Relaxed structures: Cmc21 Bi2SiO5(100) on Fm-3m Na2Te(110)

4 cells of Bi2SiO5(100) on 3 of Na2Te(110), with [001] along [1-10]; the film is strained by −0.9% and −3.8% in the plane and +1.9% along its normal. The learned potential PET-MAD placed the film on the substrate, for up to three pairs of terminations. DFT then relaxed up to 6 Å on each side of the interface, with the rest of the substrate held and the rest of the film rigid, and the same atoms of each slab alone.

The interface (48 Bi, 48 Na, 120 O, 24 Si and 24 Te atoms), relaxed in r2SCAN+rVV10:
264
Lattice="5.1078 0 0 0 21.6704 0 0 0 56" pbc="T T F"
Na 0.009 1.986 6.835
Te 2.564 3.611 6.772
Na 0.009 5.235 6.839
Na 0.009 9.209 6.835
Te 2.564 10.834 6.772
Na 0.009 12.459 6.839
Na 0.009 16.433 6.835
Te 2.564 18.058 6.772
Na 0.009 19.682 6.839
Te 5.107 0.002 9.213
Te 5.107 7.226 9.213
Te 5.107 14.449 9.213
Na 2.555 1.823 9.28
Na 2.553 5.401 9.277
Na 2.555 9.046 9.28
Na 2.553 12.624 9.277
Na 2.555 16.27 9.28
Na 2.553 19.847 9.277
Na 0 1.806 11.821
Te 2.554 3.612 11.821
Na 0 5.418 11.821
Na 0 9.029 11.821
Te 2.554 10.835 11.821
Na 0 12.641 11.821
Na 0 16.253 11.821
Te 2.554 18.059 11.821
Na 0 19.864 11.821
Te 0 0 14.375
Na 2.554 1.806 14.375
Na 2.554 5.418 14.375
Te 0 7.224 14.375
Na 2.554 9.029 14.375
Na 2.554 12.641 14.375
Te 0 14.447 14.375
Na 2.554 16.253 14.375
Na 2.554 19.864 14.375
Na 0 1.806 16.929
Te 2.554 3.612 16.929
Na 0 5.418 16.929
Na 0 9.029 16.929
Te 2.554 10.835 16.929
Na 0 12.641 16.929
Na 0 16.253 16.929
Te 2.554 18.059 16.929
Na 0 19.864 16.929
Te 0 0 19.482
Na 2.554 1.806 19.482
Na 2.554 5.418 19.482
Te 0 7.224 19.482
Na 2.554 9.029 19.482
Na 2.554 12.641 19.482
Te 0 14.447 19.482
Na 2.554 16.253 19.482
Na 2.554 19.864 19.482
Na 5.094 5.135 21.729
Na 0.086 16.426 21.907
Na 0.199 19.871 21.926
Te 2.535 3.455 21.991
Te 2.701 18.171 21.954
Na 0.063 1.672 22.051
Na 4.929 8.91 22.172
Te 2.393 10.855 22.233
Na 4.958 12.748 22.169
Te 4.075 6.505 24.201
Te 5.034 15.037 24.567
Na 3.365 19.866 24.588
Te 0.719 21.532 24.568
Na 2.939 1.941 24.701
Na 1.437 4.709 24.811
Na 2.379 8.979 24.826
Na 2.34 12.769 24.799
Na 2.016 17.164 24.782
O 3.457 18.369 26.205
O 1.454 3.073 26.43
O 1.293 8.052 26.556
O 3.876 2.164 26.652
O 3.725 9.164 26.737
O 3.57 13.197 26.67
O 1.135 12.21 26.866
O 1.065 17.553 26.866
Bi 4.54 7.242 26.966
Bi 4.316 16.715 27.048
Bi 0.566 1.369 27.23
Bi 1.873 13.989 27.694
Bi 1.929 19.214 27.774
Bi 3.029 3.552 27.939
Bi 4.453 11.8 27.857
Bi 2.048 9.088 28.189
O 2.512 7.176 28.994
O 2.435 1.868 29.097
O 5 3.252 29.057
O 0.014 13.729 29.112
O 2.769 17.817 29.101
O 0.154 19.456 29.089
O 5.067 8.682 29.227
O 2.6 12.642 29.281
O 0.903 16.067 29.979
O 3.549 21.27 30.027
O 3.429 15.538 30.113
O 1.572 4.986 30.153
O 4.104 5.46 30.199
O 0.998 0.032 30.258
Si 2.448 0.793 30.302
Si 0.109 4.244 30.303
Si 2.649 6.224 30.286
O 0.861 10.903 30.318
Si 4.916 14.858 30.267
Si 2.36 16.796 30.276
Si 4.984 20.487 30.282
O 3.42 10.419 30.382
Si 4.882 9.648 30.474
Si 2.313 11.646 30.498
O 2.529 6.908 31.743
O 2.641 1.417 31.784
O 0.054 3.587 31.784
O 5.072 14.336 31.787
O 2.394 17.43 31.76
O 4.978 19.858 31.787
O 5.013 9.015 31.939
O 2.413 12.272 31.961
Bi 4.902 1.268 32.883
Bi 2.347 3.718 32.881
Bi 4.902 6.686 32.883
Bi 2.347 9.136 32.881
Bi 4.902 12.103 32.883
Bi 2.347 14.554 32.881
Bi 4.902 17.521 32.883
Bi 2.347 19.971 32.881
O 1.13 2.46 34.184
O 3.685 2.529 34.182
O 1.13 5.165 34.219
O 3.684 5.238 34.22
O 1.13 7.877 34.184
O 3.685 7.947 34.182
O 1.13 10.583 34.219
O 3.684 10.656 34.22
O 1.13 13.295 34.184
O 3.685 13.365 34.182
O 1.13 16.001 34.219
O 3.684 16.073 34.22
O 1.13 18.713 34.184
O 3.685 18.782 34.182
O 1.13 21.418 34.219
O 3.684 21.491 34.22
Bi 2.345 1.011 35.521
Bi 4.9 3.975 35.52
Bi 2.345 6.429 35.521
Bi 4.9 9.393 35.52
Bi 2.345 11.846 35.521
Bi 4.9 14.81 35.52
Bi 2.345 17.264 35.521
Bi 4.9 20.228 35.52
O 0.069 0.723 36.65
O 0.069 6.14 36.65
O 0.069 11.558 36.65
O 0.069 16.975 36.65
O 2.625 4.267 36.655
O 2.625 9.684 36.655
O 2.625 15.102 36.655
O 2.625 20.52 36.655
Si 5.044 1.491 38.055
O 3.602 2.276 38.056
O 1.049 2.711 38.058
Si 2.49 3.495 38.058
Si 5.044 6.909 38.055
O 3.602 7.693 38.056
O 1.049 8.128 38.058
Si 2.49 8.913 38.058
Si 5.044 12.327 38.055
O 3.602 13.111 38.056
O 1.049 13.546 38.058
Si 2.49 14.33 38.058
Si 5.044 17.744 38.055
O 3.602 18.528 38.056
O 1.049 18.964 38.058
Si 2.49 19.748 38.058
O 0.072 0.715 39.456
O 2.628 4.268 39.461
O 0.072 6.133 39.456
O 2.628 9.685 39.461
O 0.072 11.551 39.456
O 2.628 15.103 39.461
O 0.072 16.968 39.456
O 2.628 20.52 39.461
Bi 2.347 1.01 40.592
Bi 4.902 3.977 40.594
Bi 2.347 6.427 40.592
Bi 4.902 9.394 40.594
Bi 2.347 11.845 40.592
Bi 4.902 14.812 40.594
Bi 2.347 17.262 40.592
Bi 4.902 20.23 40.594
O 1.13 2.457 41.931
O 3.684 2.53 41.931
O 1.13 5.169 41.895
O 3.685 5.238 41.894
O 1.13 7.874 41.931
O 3.684 7.947 41.931
O 1.13 10.586 41.895
O 3.685 10.656 41.894
O 1.13 13.292 41.931
O 3.684 13.365 41.931
O 1.13 16.004 41.895
O 3.685 16.073 41.894
O 1.13 18.709 41.931
O 3.684 18.782 41.931
O 1.13 21.421 41.895
O 3.685 21.491 41.894
Bi 4.9 1.266 43.231
Bi 2.345 3.72 43.232
Bi 4.9 6.684 43.231
Bi 2.345 9.138 43.232
Bi 4.9 12.101 43.231
Bi 2.345 14.555 43.232
Bi 4.9 17.519 43.231
Bi 2.345 19.973 43.232
O 2.486 1.24 44.238
O 5.041 3.759 44.236
O 2.486 6.657 44.238
O 5.041 9.177 44.236
O 2.486 12.075 44.238
O 5.041 14.594 44.236
O 2.486 17.492 44.238
O 5.041 20.012 44.236
Si 2.416 0.773 45.783
Si 4.971 4.223 45.782
Si 2.416 6.191 45.783
Si 4.971 9.641 45.782
Si 2.416 11.608 45.783
Si 4.971 15.058 45.782
Si 2.416 17.026 45.783
Si 4.971 20.476 45.782
O 0.952 0.045 46.067
O 3.506 4.951 46.066
O 0.952 5.463 46.067
O 3.506 10.369 46.066
O 0.952 10.881 46.067
O 3.506 15.787 46.066
O 0.952 16.298 46.067
O 3.506 21.204 46.066
O 2.758 1.966 46.807
O 0.203 3.032 46.808
O 2.758 7.383 46.807
O 0.203 8.449 46.808
O 2.758 12.801 46.807
O 0.203 13.867 46.808
O 2.758 18.218 46.807
O 0.203 19.284 46.808
Bi 4.641 1.459 48.333
Bi 2.086 3.537 48.331
Bi 4.641 6.877 48.333
Bi 2.086 8.955 48.331
Bi 4.641 12.294 48.333
Bi 2.086 14.372 48.331
Bi 4.641 17.712 48.333
Bi 2.086 19.79 48.331
O 1.376 1.832 49.221
O 3.93 3.164 49.222
O 1.376 7.25 49.221
O 3.93 8.582 49.222
O 1.376 12.668 49.221
O 3.93 14 49.222
O 1.376 18.085 49.221
O 3.93 19.417 49.222

The strained slab of Cmc21 Bi2SiO5(100) alone (48 Bi, 120 O and 24 Si atoms), relaxed in r2SCAN+rVV10:
192
Lattice="5.1078 0 0 0 21.6704 0 0 0 35.84" pbc="T T F"
O 1.372 1.834 6.769
O 3.926 3.175 6.77
O 1.371 7.25 6.769
O 3.925 8.59 6.768
O 1.371 12.67 6.767
O 3.925 14.01 6.767
O 1.372 18.084 6.769
O 3.925 19.425 6.769
Bi 4.621 1.459 7.635
Bi 2.067 3.549 7.636
Bi 4.62 6.876 7.635
Bi 2.066 8.966 7.635
Bi 4.62 12.295 7.634
Bi 2.066 14.384 7.634
Bi 4.62 17.71 7.635
Bi 2.066 19.8 7.635
O 2.75 1.97 9.169
O 0.197 3.035 9.169
O 2.75 7.39 9.17
O 0.196 8.453 9.167
O 2.75 12.807 9.168
O 0.196 13.871 9.168
O 2.75 18.225 9.17
O 0.197 19.287 9.169
O 0.963 0.033 9.926
O 3.516 4.973 9.927
O 0.962 5.452 9.927
O 3.517 10.39 9.926
O 0.962 10.869 9.926
O 3.516 15.808 9.927
O 0.962 16.287 9.927
O 3.517 21.225 9.927
Si 2.416 0.785 10.204
Si 4.97 4.221 10.205
Si 2.416 6.204 10.205
Si 4.97 9.638 10.203
Si 2.416 11.621 10.203
Si 4.97 15.056 10.204
Si 2.416 17.038 10.205
Si 4.97 20.473 10.204
O 2.472 1.262 11.747
O 5.025 3.744 11.747
O 2.471 6.68 11.747
O 5.026 9.161 11.745
O 2.471 12.098 11.746
O 5.026 14.578 11.745
O 2.471 17.515 11.747
O 5.026 19.995 11.746
Bi 4.903 1.275 12.748
Bi 2.348 3.725 12.747
Bi 4.903 6.692 12.748
Bi 2.348 9.143 12.747
Bi 4.903 12.11 12.748
Bi 2.348 14.56 12.747
Bi 4.903 17.527 12.748
Bi 2.348 19.978 12.747
O 1.132 2.466 14.049
O 3.686 2.536 14.048
O 1.132 7.884 14.049
O 3.686 7.954 14.048
O 1.132 13.302 14.049
O 3.686 13.371 14.048
O 1.132 18.719 14.049
O 3.686 18.789 14.048
O 1.132 5.172 14.085
O 3.685 5.245 14.086
O 1.132 10.59 14.085
O 3.685 10.662 14.086
O 1.132 16.007 14.085
O 3.685 16.08 14.086
O 1.132 21.425 14.085
O 3.685 21.498 14.086
Bi 2.347 1.018 15.387
Bi 4.901 3.982 15.385
Bi 2.347 6.435 15.387
Bi 4.901 9.399 15.385
Bi 2.347 11.853 15.387
Bi 4.901 14.817 15.385
Bi 2.347 17.271 15.387
Bi 4.901 20.234 15.385
O 0.071 0.729 16.515
O 2.626 4.273 16.521
O 0.071 6.147 16.515
O 2.626 9.691 16.521
O 0.071 11.564 16.515
O 2.626 15.109 16.521
O 0.071 16.982 16.515
O 2.626 20.526 16.521
Si 5.046 1.498 17.92
O 3.604 2.282 17.922
O 1.05 2.717 17.923
Si 2.492 3.502 17.923
Si 5.046 6.916 17.92
O 3.604 7.7 17.922
O 1.05 8.135 17.923
Si 2.492 8.919 17.923
Si 5.046 12.333 17.92
O 3.604 13.117 17.922
O 1.05 13.553 17.923
Si 2.492 14.337 17.923
Si 5.046 17.751 17.92
O 3.604 18.535 17.922
O 1.05 18.97 17.923
Si 2.492 19.755 17.923
O 0.074 0.722 19.322
O 2.629 4.274 19.326
O 0.074 6.14 19.322
O 2.629 9.692 19.326
O 0.074 11.557 19.322
O 2.629 15.11 19.326
O 0.074 16.975 19.322
O 2.629 20.527 19.326
Bi 2.348 1.016 20.458
Bi 4.903 3.983 20.459
Bi 2.348 6.434 20.458
Bi 4.903 9.401 20.459
Bi 2.348 11.851 20.458
Bi 4.903 14.819 20.459
Bi 2.348 17.269 20.458
Bi 4.903 20.236 20.459
O 1.132 2.463 21.796
O 3.685 2.536 21.797
O 1.132 5.175 21.76
O 3.686 5.245 21.759
O 1.132 7.881 21.796
O 3.685 7.954 21.797
O 1.132 10.593 21.76
O 3.686 10.662 21.759
O 1.132 13.298 21.796
O 3.685 13.371 21.797
O 1.132 16.01 21.76
O 3.686 16.08 21.759
O 1.132 18.716 21.796
O 3.685 18.789 21.797
O 1.132 21.428 21.76
O 3.686 21.497 21.759
Bi 4.901 1.273 23.097
Bi 2.347 3.727 23.098
Bi 4.901 6.69 23.097
Bi 2.347 9.144 23.098
Bi 4.901 12.108 23.097
Bi 2.347 14.562 23.098
Bi 4.901 17.526 23.097
Bi 2.347 19.979 23.098
O 2.487 1.246 24.103
O 5.042 3.766 24.102
O 2.487 6.664 24.103
O 5.042 9.183 24.102
O 2.487 12.081 24.103
O 5.042 14.601 24.102
O 2.487 17.499 24.103
O 5.042 20.019 24.102
Si 2.418 0.78 25.648
Si 4.972 4.23 25.648
Si 2.418 6.197 25.648
Si 4.972 9.647 25.648
Si 2.418 11.615 25.648
Si 4.972 15.065 25.648
Si 2.418 17.032 25.648
Si 4.972 20.483 25.648
O 0.954 0.052 25.933
O 3.507 4.958 25.931
O 0.954 5.47 25.933
O 3.507 10.376 25.931
O 0.954 10.887 25.933
O 3.507 15.793 25.931
O 0.954 16.305 25.933
O 3.507 21.211 25.931
O 2.76 1.972 26.673
O 0.205 3.038 26.673
O 2.76 7.39 26.673
O 0.205 8.456 26.673
O 2.76 12.808 26.673
O 0.205 13.873 26.673
O 2.76 18.225 26.673
O 0.205 19.291 26.673
Bi 4.642 1.466 28.199
Bi 2.088 3.544 28.197
Bi 4.642 6.883 28.199
Bi 2.088 8.961 28.197
Bi 4.642 12.301 28.199
Bi 2.088 14.379 28.197
Bi 4.642 17.719 28.199
Bi 2.088 19.796 28.197
O 1.378 1.839 29.087
O 3.931 3.171 29.087
O 1.378 7.256 29.087
O 3.931 8.589 29.087
O 1.378 12.674 29.087
O 3.931 14.006 29.087
O 1.378 18.092 29.087
O 3.931 19.424 29.087
